Relaxed structures from a DFT study of the 180° domain wall on (11-20) in R3c Li0.841Na0.159NbO3

They can include metastable forms and reference structures, such as a clean host or a free molecule. Learned potentials proposed many of the starting structures, and made any amorphous part.

The alloy with the wall at one place (37 Li, 7 Na, 44 Nb and 132 O atoms), relaxed in r2SCAN+rVV10:
220
Lattice="9.2198 2.9933 0 -9.2198 5.9866 0 4.5763 1.4845 28.4679" pbc="T T T"
O -1.537 2.311 0.308
O 3.038 4.899 0.322
O -6.128 5.308 0.285
O -1.569 7.939 0.345
O -1.464 5.057 0.621
O 3.189 2.066 0.828
Nb 1.8 0.599 1.312
Nb -2.793 3.556 1.318
Li 0.189 3.611 1.327
Nb 4.138 3.624 1.288
Li 7.103 3.625 1.328
Li -4.404 6.64 1.334
Nb -0.54 6.566 1.253
Li 2.449 6.642 1.306
O 0.879 8.017 1.799
O 5.475 5.067 2.004
O 0.835 5.319 2.236
O 0.836 1.909 2.27
O 5.474 2.328 2.267
O -3.73 4.927 2.287
O -1.416 3.45 2.851
O -6.083 6.377 2.875
O -1.446 6.799 2.911
O 3.215 3.831 2.996
O 7.779 3.57 3.24
O 3.139 6.562 3.219
Nb 1.791 5.015 3.848
Li -2.122 5.103 3.841
Nb -0.553 2.093 3.89
Li 2.505 2.095 3.881
Nb 6.381 2.074 3.895
Nb -5.13 5.048 3.858
Li 4.785 5.037 3.913
Na 0.333 8.055 3.9
O 0.863 3.536 4.51
O -3.727 6.528 4.515
O 0.932 0.965 4.813
O -3.75 3.77 4.797
O 5.516 3.415 4.914
O 0.928 6.256 4.973
O -1.444 2.287 5.525
O 3.216 4.908 5.468
O -6.017 5.314 5.502
O -1.435 7.881 5.457
O 3.231 2.05 5.815
O -1.446 5.01 5.762
Nb 1.807 0.623 6.447
Li 0.164 3.585 6.45
Nb -0.561 6.523 6.434
Li -4.412 6.583 6.438
Li 2.445 6.58 6.421
Nb -2.869 3.584 6.462
Nb 4.092 3.591 6.467
Li 7.091 3.562 6.465
O 0.895 8.039 6.909
O 5.497 5.038 7.13
O 5.504 2.284 7.385
O -3.756 4.912 7.446
O 0.892 1.922 7.477
O 0.845 5.297 7.459
O -1.413 3.457 7.983
O 3.206 3.784 8.137
O -6.065 6.41 8.052
O -1.451 6.742 8.066
O 7.779 3.559 8.412
O 3.141 6.554 8.391
Nb -0.549 2.114 8.997
Nb -5.172 5.067 9.047
Nb -2.859 8.042 9.044
Na 0.354 8.047 9.025
Li 2.477 2.074 9.092
Nb 1.795 5.022 9.056
Li 4.811 5.034 9.077
Li -2.131 5.075 9.052
O 0.887 3.528 9.697
O -3.743 6.507 9.685
O 5.455 6.772 9.956
O 5.485 3.364 10.06
O 10.094 3.924 10.065
O 0.963 6.285 10.195
O -1.395 7.769 10.53
O 3.23 4.89 10.632
O 7.767 5.415 10.596
O 3.148 8.277 10.684
O 3.21 2.03 11.016
O -1.467 5.031 11.049
Nb -0.515 6.537 11.635
Li 2.493 6.558 11.628
Nb 6.323 6.572 11.621
Li 0.124 3.53 11.652
Nb 4.063 3.572 11.676
Na 7.263 3.573 11.667
Nb 11 3.599 11.68
Li -4.438 6.577 11.654
O 5.452 5.04 12.293
O 0.864 8.052 12.27
O 5.465 2.291 12.618
O -3.768 4.9 12.626
O 0.903 1.916 12.71
O 0.812 5.257 12.661
O -1.418 3.233 13.116
O -6.02 6.398 13.225
O 3.144 3.787 13.312
O -1.409 6.928 13.259
O 3.145 6.529 13.597
O 7.81 3.499 13.788
Li 2.484 2.035 14.241
Na -1.984 5.047 14.209
Li 0.155 8.087 14.232
Nb 6.348 2.061 14.263
Nb 1.759 5.063 14.28
Li 4.794 5.101 14.27
Nb 8.71 5.052 14.283
Nb 4.048 8.042 14.262
O 0.83 3.566 14.931
O -3.77 6.539 14.908
O 5.438 3.406 15.245
O 10.108 3.799 15.195
O 5.458 6.825 15.171
O 0.835 6.408 15.285
O 3.145 4.911 15.829
O 7.761 5.363 15.889
O -1.494 7.869 15.891
O 3.124 8.288 15.882
O 3.134 2.038 16.157
O -1.436 5.042 16.316
Nb 4.078 3.535 16.802
Li 0.131 3.643 16.834
Li 7.068 3.647 16.786
Li -4.463 6.604 16.827
Li 2.515 6.6 16.804
Nb 10.985 3.595 16.884
Nb -0.504 6.587 16.856
Nb 6.383 6.594 16.851
O 5.444 5.039 17.305
O 0.845 8.052 17.509
O 5.328 2.313 17.83
O 9.931 4.934 17.788
O 0.767 5.282 17.845
O 5.317 7.887 17.822
O 7.628 6.373 18.443
O 3.07 9.421 18.407
O 3.094 3.775 18.462
O -1.539 6.745 18.502
O 7.55 3.625 18.78
O 2.996 6.604 18.779
Li -0.987 5.056 19.416
Nb 2.005 5.128 19.377
Na 5.696 5.106 19.447
Nb 8.887 5.16 19.447
Nb -2.598 8.104 19.392
Li 3.655 2.12 19.465
Li 1.228 8.089 19.511
Nb 4.262 8.176 19.457
O 0.644 3.641 20.077
O -3.968 6.635 20.073
O 0.662 6.359 20.343
O 5.219 3.246 20.444
O 9.819 3.795 20.395
O 5.159 6.888 20.558
O 2.861 8.296 20.941
O 7.531 5.298 21.004
O 2.96 4.874 21.065
O -1.701 7.864 21.059
O 2.892 2.165 21.343
O -1.675 5.138 21.305
Li 1.331 3.642 22.006
Nb 4.301 3.638 22.048
Li 8.22 3.576 21.983
Nb 11.205 3.668 21.982
Nb -0.297 6.595 21.97
Li 3.581 6.617 21.961
Li -3.293 6.653 21.99
Nb 6.625 6.651 21.999
O 0.566 8.162 22.5
O 5.258 5.133 22.66
O 9.814 4.885 22.934
O 5.184 2.256 23.049
O 0.626 5.303 23.006
O 5.255 7.919 22.979
O -1.699 6.755 23.529
O 2.897 3.751 23.581
O 7.556 6.461 23.631
O 2.905 9.383 23.619
O 7.568 3.616 23.949
O 2.933 6.633 23.926
Nb -2.606 8.096 24.534
Li 3.62 2.122 24.588
Nb 2.032 5.13 24.594
Li 5.881 5.119 24.641
Li -0.97 5.178 24.61
Nb 8.898 5.197 24.583
Na 1.103 8.115 24.605
Nb 4.302 8.138 24.581
O 0.656 3.642 25.229
O -4.023 6.644 25.244
O 5.271 3.384 25.547
O 0.62 6.221 25.576
O 5.151 6.79 25.629
O 9.794 3.942 25.708
O 7.432 5.395 26.025
O -1.652 7.714 26.128
O 2.989 4.885 26.218
O 2.896 8.307 26.181
O 12.165 5.156 26.534
O 7.544 8.121 26.534
Na 7.964 3.607 27.142
Li -3.293 6.582 27.123
Li 3.56 6.608 27.101
Li 1.328 3.573 27.157
Nb 4.313 3.629 27.197
Nb 11.205 3.66 27.165
Nb -0.313 6.576 27.247
Nb 6.55 6.673 27.157
O 5.283 5.106 27.829
O 0.644 8.107 27.777
O 5.426 2.294 28.093
O 5.313 7.882 28.129
O 9.978 4.922 28.248
O 0.737 5.209 28.159
